Relaxed surfaces of Hf2CN (P4/mmm)

Miller indices refer to the conventional cell with roughly a = 3.2 Å, c = 4.6 Å. A slab's termination, or an adsorbate's site, needn't be the most stable one. Unless it was free, the lattice is the bulk crystal's, which may come from another functional.

A (001) slab (3 C, 6 Hf and 3 N atoms), relaxed in r2SCAN with the first 4 atoms held:
12
Lattice="3.2408 0 0 0 3.2408 0 0 0 26.4425" pbc="T T F"
N 0 0 12.077
Hf 1.62 1.62 12.077
Hf 0 0 14.366
C 1.62 1.62 14.366
N 0 0 7.47
Hf 1.62 1.62 7.611
Hf 0 0 9.816
C 1.62 1.62 9.762
Hf 1.62 1.62 16.644
N 0 0 16.687
Hf 0 0 18.861
C 1.62 1.62 18.935

A (110) slab (7 C, 14 Hf and 7 N atoms), relaxed in r2SCAN:
28
Lattice="4.577 0 0 0 4.5832 0 0 0 28.7496" pbc="T T F"
C 0 2.292 7.434
Hf 0 0 7.583
N 2.289 0 7.55
Hf 2.289 2.292 7.619
C 0 0 9.748
Hf 2.289 0 9.832
Hf 0 2.292 9.824
N 2.289 2.292 9.76
Hf 0 0 12.084
N 2.289 0 12.115
C 0 2.292 12.089
Hf 2.289 2.292 12.057
C 0 0 14.375
Hf 2.289 0 14.375
Hf 0 2.292 14.375
N 2.289 2.292 14.375
N 2.289 0 16.634
Hf 0 0 16.665
C 0 2.292 16.66
Hf 2.289 2.292 16.693
Hf 2.289 0 18.917
Hf 0 2.292 18.925
C 0 0 19.002
N 2.289 2.292 18.99
Hf 2.289 2.292 21.131
Hf 0 0 21.167
N 2.289 0 21.199
C 0 2.292 21.315
